Relaxed point defects in Cu2CdGeSe2S2 (C2)

Each is one defect in a periodic cell, named by the atoms that it adds and removes. Nearby atoms may have rearranged, and its site needn't be the most stable one. Unless it was free, the lattice is the bulk crystal's, which may come from another functional.

As in place of one S atom (AsCd6Cu12Ge6S11Se12, charge -1), relaxed in r2SCAN:
48
Lattice="3.4938 -8.4394 5.0139 3.4938 8.4394 5.0139 -5.1067 0 10.0577" pbc="T T T"
As 0.736 1.356 2.057
Cu 1.145 -2.798 3.609
Cu 1.199 2.939 3.694
Se -0.597 -1.273 4.35
Cd 3.441 -0.025 4.995
Cd 3.475 -5.707 5.074
Cd 3.496 5.674 5.058
Se 1.459 -4.04 5.678
Se 1.466 1.593 5.692
Cu -0.248 -0.002 6.381
S 4.043 -1.491 7.02
S -2.004 1.327 7.033
S 4.047 4.135 7.031
Ge 2.264 -8.282 7.514
Ge 2.21 -2.728 7.52
Ge 2.218 2.892 7.547
S 0.398 -1.46 8.017
S 0.368 4.116 8.039
Cu -1.324 -2.841 8.589
Cu 4.687 -0.036 8.648
Cu -1.387 2.788 8.658
Se -3.048 -1.291 9.319
Se 2.928 -4.016 9.405
Se 2.996 1.562 9.378
Cd 0.931 -5.663 10.001
Cd 0.982 -0.016 10.047
Cd 0.913 5.597 10.051
Se -1.08 -4.065 10.694
Se 4.956 -1.259 10.73
Se -1.043 1.544 10.715
Cu -2.724 -0.131 11.389
Cu 3.261 -2.799 11.483
Cu 3.292 2.795 11.451
S 1.506 4.104 12.04
S 1.487 -1.493 12.068
Ge -0.346 -8.349 12.541
Ge -0.325 -2.759 12.559
Ge -0.348 2.909 12.552
S -2.156 -1.537 13.048
S 3.825 1.286 13.055
S -2.13 4.204 13.078
Cu 2.057 -0.006 13.675
Se 0.39 -4.092 14.39
Se 0.354 1.567 14.396
Se 2.394 -1.253 15.723
Cu 0.682 -2.833 16.443
Cu 0.69 2.812 16.447
S 1.306 1.311 18.033

As in place of one S atom (AsCd6Cu12Ge6S11Se12, charge +1), loosely relaxed in r2SCAN:
48
Lattice="3.4938 -8.4394 5.0139 3.4938 8.4394 5.0139 -5.1067 0 10.0577" pbc="T T T"
As 0.504 1.091 1.144
Cu 1.119 -2.717 3.66
Cu 1.404 3.255 4.066
Se -0.58 -1.12 4.251
Cd 3.481 -0.018 5.013
Cd 3.463 5.602 5.012
Cd 3.613 -4.941 5.389
Se 1.312 -3.92 5.741
Se 1.473 1.566 5.69
Cu -0.276 0.008 6.377
S 4.055 -1.491 7.028
S -2.011 1.269 7.128
S 4.009 4.215 7.108
Ge 2.168 -2.645 7.568
Ge 2.217 2.899 7.552
Ge -3.755 -0.029 7.752
S 0.377 -1.398 8.045
S 0.37 4.086 8.095
Cu -1.164 -2.991 8.528
Cu 4.745 -0.182 8.734
Cu -1.318 2.704 8.705
Se -2.924 -1.563 9.338
Se 3.053 1.521 9.304
Se 2.826 -4.123 9.352
Cd 0.916 -5.866 10.037
Cd 1.008 0.053 10.05
Cd 0.91 5.715 10.026
Se -0.976 -4.112 10.687
Se 4.784 -1.511 10.727
Se -1.08 1.491 10.74
Cu -2.705 -0.256 11.311
Cu 3.228 2.739 11.36
Cu 3.05 -2.994 11.5
S 1.5 4.094 11.949
S 1.483 -1.444 12.056
Ge 5.603 0.039 12.323
Ge -0.329 -2.69 12.507
Ge -0.326 2.887 12.513
S 3.815 1.277 12.961
S -2.132 4.194 12.957
S -2.18 -1.518 13.075
Cu 2.114 -0.019 13.709
Se 0.564 -3.982 14.295
Se 0.385 1.571 14.388
Se 2.38 -1.142 15.839
Cu 0.458 3.265 15.999
Cu 0.664 -2.785 16.379
S 1.553 1.061 18.944

As in place of one S atom (AsCd6Cu12Ge6S11Se12, atomic moments summing to 0.8 μB), relaxed in r2SCAN:
48
Lattice="3.4938 -8.4394 5.0139 3.4938 8.4394 5.0139 -5.1067 0 10.0577" pbc="T T T"
As 0.718 1.381 2.053
Cu 1.146 -2.783 3.608
Cu 1.256 2.919 3.733
Se -0.596 -1.286 4.364
Cd 3.459 -5.694 5.043
Cd 3.461 -0.033 5.026
Cd 3.479 5.632 5.081
Se 1.459 -4.039 5.674
Se 1.469 1.566 5.73
Cu -0.259 -0.024 6.404
S 4.033 -1.504 7.043
S -2.005 1.31 7.058
S 4.051 4.119 7.052
Ge 2.254 -8.326 7.522
Ge 2.195 -2.736 7.521
Ge 2.213 2.895 7.569
S 0.366 -1.489 8.037
S 0.362 4.119 8.038
Cu 4.665 -0.021 8.646
Cu -1.414 2.818 8.649
Cu -1.392 -2.817 8.66
Se 2.915 -4.087 9.37
Se -3.101 -1.255 9.38
Se 2.977 1.564 9.4
Cd 0.907 -5.703 10.03
Cd 0.974 -0.036 10.05
Cd 0.906 5.587 10.062
Se -1.081 -4.08 10.716
Se 4.947 -1.263 10.721
Se -1.023 1.594 10.708
Cu 3.259 -2.843 11.428
Cu -2.64 -0.047 11.408
Cu 3.29 2.82 11.463
S 1.502 -1.516 12.062
S 1.514 4.125 12.075
Ge -0.363 -8.343 12.553
Ge -0.328 -2.753 12.557
Ge -0.323 2.911 12.583
S 3.845 1.289 13.042
S -2.161 -1.516 13.058
S -2.122 4.201 13.065
Cu 2.092 -0.02 13.662
Se 0.373 -4.078 14.391
Se 0.376 1.542 14.401
Se 2.394 -1.257 15.741
Cu 0.672 -2.825 16.441
Cu 0.686 2.804 16.447
S 1.29 1.313 18.045
